Relaxed structures: Fm-3m Al(111) on R-3c Ti2O3(01-12)

4 cells of Al(111) on 1 of Ti2O3(01-12), with [1-21] along [2-1-10]; the film is strained by +4.5% and −3.1% in the plane and −0.1% along its normal. The learned potential PET-MAD placed the film on the substrate, for up to three pairs of terminations. DFT then relaxed up to 6 Å on each side of the interface, with the rest of the substrate held and the rest of the film rigid, and the same atoms of each slab alone.

The interface (Al24O24Ti16), relaxed in r2SCAN+rVV10:
64
Lattice="5.09 0 0 0 5.4497 0 0 0 40.32" pbc="T T F"
O 3.377 0.834 6.743
O 4.262 3.56 6.735
Ti 2.744 2.543 7.303
Ti 4.895 5.265 7.309
O 0.976 1.378 7.79
O 1.573 4.102 7.796
Ti 2.565 0.233 8.525
Ti 5.071 2.956 8.518
O 3.342 2.046 9.106
O 4.292 4.769 9.108
O 1.749 0.141 10.427
O 0.797 2.864 10.425
Ti 2.517 1.969 10.926
Ti 0.028 4.691 10.926
O 4.146 0.87 11.603
O 3.489 3.595 11.603
Ti 0 2.497 12.306
Ti 2.545 5.222 12.306
O 1.744 1.617 12.771
O 0.801 4.342 12.771
O 4.289 2.499 14.148
O 3.346 5.224 14.148
Ti 2.545 1.619 14.613
Ti 0 4.344 14.613
O 0.947 0.519 15.308
O 1.598 3.244 15.309
Ti 5.085 2.138 16.015
Ti 2.548 4.862 16.02
O 3.333 1.266 16.475
O 4.299 3.991 16.474
O 0.767 2.15 17.851
O 1.775 4.875 17.855
Ti 2.487 1.299 18.293
Ti 0.054 4.023 18.295
O 4.122 0.158 18.941
O 3.51 2.881 18.937
Ti 4.978 1.731 19.844
Ti 2.663 4.453 19.87
O 1.648 0.791 20.075
O 0.888 3.521 20.076
Al 1.499 0.864 21.965
Al 1.089 3.589 21.964
Al 3.643 2.588 22.193
Al 3.999 5.31 22.208
Al 3.006 1.094 24.438
Al 0.462 2.44 24.41
Al 0.503 5.173 24.426
Al 2.993 3.835 24.465
Al 4.679 1.095 26.709
Al 2.134 2.458 26.709
Al 4.679 3.82 26.709
Al 2.134 5.183 26.709
Al 1.286 1.095 29.002
Al 3.831 2.458 29.002
Al 1.286 3.82 29.002
Al 3.831 5.183 29.002
Al 2.936 1.09 31.285
Al 0.391 2.453 31.285
Al 2.936 3.815 31.285
Al 0.391 5.178 31.285
Al 4.613 1.083 33.597
Al 2.068 2.446 33.597
Al 4.613 3.808 33.597
Al 2.068 5.17 33.597

The strained slab of Fm-3m Al(111) alone (Al24), relaxed in r2SCAN+rVV10:
24
Lattice="5.09 0 0 0 5.4497 0 0 0 25.6" pbc="T T F"
Al 1.313 1.117 7.085
Al 3.857 2.48 7.085
Al 1.313 3.842 7.086
Al 3.858 5.204 7.085
Al 2.996 1.117 9.407
Al 0.451 2.48 9.407
Al 2.996 3.842 9.407
Al 0.451 5.205 9.407
Al 4.648 1.118 11.654
Al 2.103 2.48 11.654
Al 4.648 3.842 11.654
Al 2.103 5.205 11.654
Al 1.255 1.118 13.947
Al 3.8 2.48 13.947
Al 1.255 3.842 13.947
Al 3.8 5.205 13.947
Al 2.906 1.112 16.23
Al 0.36 2.475 16.23
Al 2.906 3.837 16.23
Al 0.36 5.2 16.23
Al 4.582 1.105 18.542
Al 2.037 2.468 18.542
Al 4.582 3.83 18.542
Al 2.037 5.192 18.542
